Relaxed structures: P-3m1 MgBr2(0001) on I4/m Ga2Te5(121)

11 cells of MgBr2(0001) on 2 of Ga2Te5(121), with [1-100] along [1-11]; the film is strained by +1.6% and −1.9% in the plane and +0.6% along its normal. The learned potential PET-MAD placed the film on the substrate, for up to three pairs of terminations. DFT then relaxed up to 6 Å on each side of the interface, with the rest of the substrate held and the rest of the film rigid, and the same atoms of each slab alone.

The interface (66 Br, 28 Ga, 33 Mg and 70 Te atoms), relaxed in r2SCAN+rVV10:
197
Lattice="6.6256 0 0 2.5931 20.9431 0 0 0 53.76" pbc="T T F"
Te 4.111 6.015 7.441
Te 5.408 16.486 7.441
Te 2.813 0.033 7.869
Te 4.109 10.504 7.869
Te 1.374 3.421 8.005
Te 2.671 13.892 8.005
Ga 6.493 5.465 8.15
Ga 7.79 15.937 8.15
Te 5.681 1.814 8.193
Te 6.978 12.285 8.193
Te 7.562 7.822 8.53
Te 8.859 18.293 8.53
Ga 4.904 8.168 8.685
Ga 6.2 18.639 8.685
Ga 2.094 0.232 10.34
Ga 3.391 10.703 10.34
Te 6.043 0.561 10.66
Te 7.34 11.033 10.66
Te 5.899 4.985 11.098
Te 7.195 15.457 11.098
Te 1.78 6.803 11.258
Te 4.268 8.408 11.3
Te 3.076 17.275 11.258
Te 5.564 18.879 11.3
Te 2.836 2.398 11.686
Te 4.133 12.87 11.686
Ga 6.865 2.735 12.006
Ga 8.162 13.207 12.006
Ga 5.089 5.203 13.595
Ga 6.386 15.674 13.595
Te 2.478 5.513 13.897
Te 3.774 15.985 13.897
Te 2.351 9.957 14.26
Te 3.648 20.429 14.26
Te 3.553 1.201 14.389
Te 4.849 11.672 14.389
Te 6.051 2.916 14.518
Te 7.347 13.387 14.518
Te 5.924 7.36 14.882
Te 7.221 17.831 14.882
Ga 3.313 7.671 15.184
Ga 4.609 18.142 15.184
Ga 1.536 10.138 16.772
Ga 2.833 20.61 16.772
Te 5.551 10.449 17.074
Te 6.847 20.92 17.074
Te 4.128 4.421 17.438
Te 5.424 14.893 17.438
Te 6.626 6.136 17.567
Te 7.922 16.608 17.567
Te 2.498 7.851 17.695
Te 3.795 18.323 17.695
Te 1.075 1.824 18.059
Te 2.371 12.296 18.059
Ga 5.089 2.135 18.361
Ga 6.386 12.606 18.361
Ga 3.313 4.602 19.95
Ga 4.609 15.074 19.95
Te 0.701 4.913 20.252
Te 1.998 15.384 20.252
Te 7.2 9.357 20.615
Te 8.497 19.828 20.615
Te 1.776 0.6 20.744
Te 3.073 11.072 20.744
Te 4.274 2.316 20.873
Te 5.571 12.787 20.873
Te 4.148 6.76 21.236
Te 5.444 17.231 21.236
Ga 1.536 7.07 21.538
Ga 2.833 17.542 21.538
Ga 6.316 9.547 23.099
Ga 7.619 20.012 23.105
Te 3.74 9.884 23.447
Te 5.043 20.364 23.447
Te 2.325 3.868 23.797
Te 3.608 14.328 23.792
Te 4.804 5.487 23.884
Te 6.084 15.952 23.887
Te 7.297 7.301 24.009
Te 8.591 17.761 24.013
Te 5.885 1.214 24.488
Te 7.168 11.697 24.471
Ga 3.214 1.59 24.791
Ga 4.498 12.052 24.792
Ga 1.678 4.133 26.401
Ga 2.931 14.572 26.389
Te 5.654 4.448 26.636
Te 6.911 14.899 26.628
Te 7.558 10.494 26.949
Te 6.25 0.015 26.968
Ga 6.702 6.812 26.974
Ga 7.969 17.258 26.993
Te 5.242 8.88 27.085
Te 6.521 19.337 27.077
Te 2.501 1.812 27.259
Te 3.782 12.272 27.262
Te 2.517 6.353 27.487
Te 3.77 16.75 27.531
Br 4.736 6.761 30.744
Br 1.349 8.694 30.684
Br 4.601 10.599 30.71
Br 7.846 12.526 30.674
Br 4.476 14.43 30.72
Br 7.7 16.362 30.747
Br 4.838 2.969 30.807
Br 1.451 4.832 30.818
Br 4.337 18.283 30.837
Br 7.58 20.15 30.847
Br 1.589 1.072 30.856
Mg 2.514 6.795 32.227
Mg 5.763 8.704 32.21
Mg 2.388 10.618 32.192
Mg 5.635 12.52 32.199
Mg 2.26 14.42 32.206
Mg 2.641 2.991 32.335
Mg 5.883 4.883 32.303
Mg 5.503 16.328 32.259
Mg 8.749 18.24 32.318
Mg 6.017 1.101 32.354
Mg 5.37 20.139 32.37
Br 6.939 6.839 33.745
Br 3.552 8.722 33.71
Br 6.812 10.623 33.699
Br 3.425 12.518 33.708
Br 6.684 14.409 33.723
Br 0.427 3.01 33.845
Br 3.68 4.93 33.794
Br 3.293 16.302 33.758
Br 6.546 18.207 33.817
Br 3.81 1.11 33.854
Br 3.154 20.132 33.857
Br 1.614 1.143 37.047
Br 4.861 3.047 37.047
Br 1.483 4.951 37.047
Br 4.731 6.855 37.047
Br 1.352 8.759 37.047
Br 4.6 10.663 37.047
Br 7.847 12.567 37.047
Br 4.469 14.471 37.047
Br 7.716 16.375 37.047
Br 4.338 18.279 37.047
Br 7.585 20.183 37.047
Mg 6.033 1.148 38.547
Mg 2.655 3.051 38.547
Mg 5.902 4.955 38.547
Mg 2.524 6.859 38.547
Mg 5.772 8.763 38.547
Mg 2.393 10.667 38.547
Mg 5.641 12.571 38.547
Mg 2.263 14.475 38.547
Mg 5.51 16.379 38.547
Mg 8.757 18.283 38.547
Mg 5.379 20.187 38.547
Br 3.826 1.15 40.049
Br 0.448 3.054 40.049
Br 3.695 4.958 40.049
Br 6.942 6.862 40.049
Br 3.564 8.766 40.049
Br 6.812 10.669 40.049
Br 3.433 12.573 40.049
Br 6.681 14.477 40.049
Br 3.303 16.381 40.049
Br 6.55 18.285 40.049
Br 3.172 20.189 40.049
Br 1.618 1.172 43.345
Br 4.865 3.076 43.345
Br 1.487 4.979 43.345
Br 4.734 6.883 43.345
Br 1.356 8.787 43.345
Br 4.603 10.691 43.345
Br 7.851 12.595 43.345
Br 4.472 14.499 43.345
Br 7.72 16.403 43.345
Br 4.342 18.307 43.345
Br 7.589 20.211 43.345
Mg 6.035 1.179 44.846
Mg 2.657 3.083 44.846
Mg 5.905 4.987 44.846
Mg 2.526 6.891 44.846
Mg 5.774 8.795 44.846
Mg 2.396 10.699 44.846
Mg 5.643 12.603 44.846
Mg 2.265 14.507 44.846
Mg 5.512 16.411 44.846
Mg 8.759 18.315 44.846
Mg 5.381 20.219 44.846
Br 3.831 1.186 46.354
Br 0.453 3.09 46.354
Br 3.7 4.993 46.354
Br 6.948 6.897 46.354
Br 3.57 8.801 46.354
Br 6.817 10.705 46.354
Br 3.439 12.609 46.354
Br 6.686 14.513 46.354
Br 3.308 16.417 46.354
Br 6.555 18.321 46.354
Br 3.177 20.225 46.354

The strained slab of P-3m1 MgBr2(0001) alone (66 Br and 33 Mg atoms), relaxed in r2SCAN+rVV10:
99
Lattice="6.6256 0 0 2.5931 20.9431 0 0 0 28.8" pbc="T T F"
Br 1.577 1.02 6.614
Br 4.824 2.923 6.614
Br 1.446 4.828 6.615
Br 4.692 6.731 6.617
Br 1.312 8.636 6.617
Br 4.559 10.54 6.619
Br 7.805 12.443 6.618
Br 4.428 14.347 6.619
Br 7.675 16.252 6.616
Br 4.299 18.156 6.617
Br 7.547 20.059 6.615
Mg 5.994 1.029 8.12
Mg 2.616 2.933 8.121
Mg 5.862 4.837 8.122
Mg 2.483 6.742 8.122
Mg 5.729 8.646 8.124
Mg 2.349 10.55 8.124
Mg 5.598 12.454 8.126
Mg 2.219 14.358 8.124
Mg 5.467 16.262 8.124
Mg 8.716 18.166 8.122
Mg 5.339 20.07 8.123
Br 3.791 1.036 9.621
Br 0.412 2.939 9.62
Br 3.658 4.844 9.621
Br 6.905 6.746 9.621
Br 3.525 8.651 9.623
Br 6.772 10.555 9.624
Br 3.394 12.459 9.624
Br 6.641 14.364 9.625
Br 3.263 16.268 9.623
Br 6.513 18.171 9.623
Br 3.135 20.074 9.622
Br 1.618 1.136 12.879
Br 4.865 3.04 12.879
Br 1.487 4.944 12.879
Br 4.734 6.848 12.879
Br 1.356 8.752 12.879
Br 4.603 10.655 12.879
Br 7.851 12.559 12.879
Br 4.472 14.463 12.879
Br 7.72 16.367 12.879
Br 4.341 18.271 12.879
Br 7.589 20.175 12.879
Mg 6.037 1.14 14.379
Mg 2.659 3.044 14.379
Mg 5.906 4.948 14.379
Mg 2.528 6.852 14.379
Mg 5.775 8.756 14.379
Mg 2.397 10.66 14.379
Mg 5.644 12.564 14.379
Mg 2.266 14.467 14.379
Mg 5.513 16.371 14.379
Mg 8.761 18.275 14.379
Mg 5.383 20.179 14.379
Br 3.829 1.142 15.881
Br 0.451 3.046 15.881
Br 3.699 4.95 15.881
Br 6.946 6.854 15.881
Br 3.568 8.758 15.881
Br 6.815 10.662 15.881
Br 3.437 12.566 15.881
Br 6.684 14.47 15.881
Br 3.306 16.374 15.881
Br 6.553 18.278 15.881
Br 3.175 20.182 15.881
Br 1.621 1.164 19.177
Br 4.869 3.068 19.177
Br 1.49 4.972 19.177
Br 4.738 6.876 19.177
Br 1.359 8.78 19.177
Br 4.607 10.684 19.177
Br 7.854 12.588 19.177
Br 4.476 14.492 19.177
Br 7.723 16.395 19.177
Br 4.345 18.299 19.177
Br 7.592 20.203 19.177
Mg 6.039 1.172 20.678
Mg 2.661 3.076 20.678
Mg 5.908 4.98 20.678
Mg 2.53 6.884 20.678
Mg 5.777 8.788 20.678
Mg 2.399 10.692 20.678
Mg 5.647 12.595 20.678
Mg 2.268 14.499 20.678
Mg 5.516 16.403 20.678
Mg 8.763 18.307 20.678
Mg 5.385 20.211 20.678
Br 3.835 1.178 22.186
Br 0.457 3.082 22.186
Br 3.704 4.986 22.186
Br 6.951 6.89 22.186
Br 3.573 8.794 22.186
Br 6.821 10.698 22.186
Br 3.442 12.602 22.186
Br 6.69 14.505 22.186
Br 3.311 16.409 22.186
Br 6.559 18.313 22.186
Br 3.181 20.217 22.186
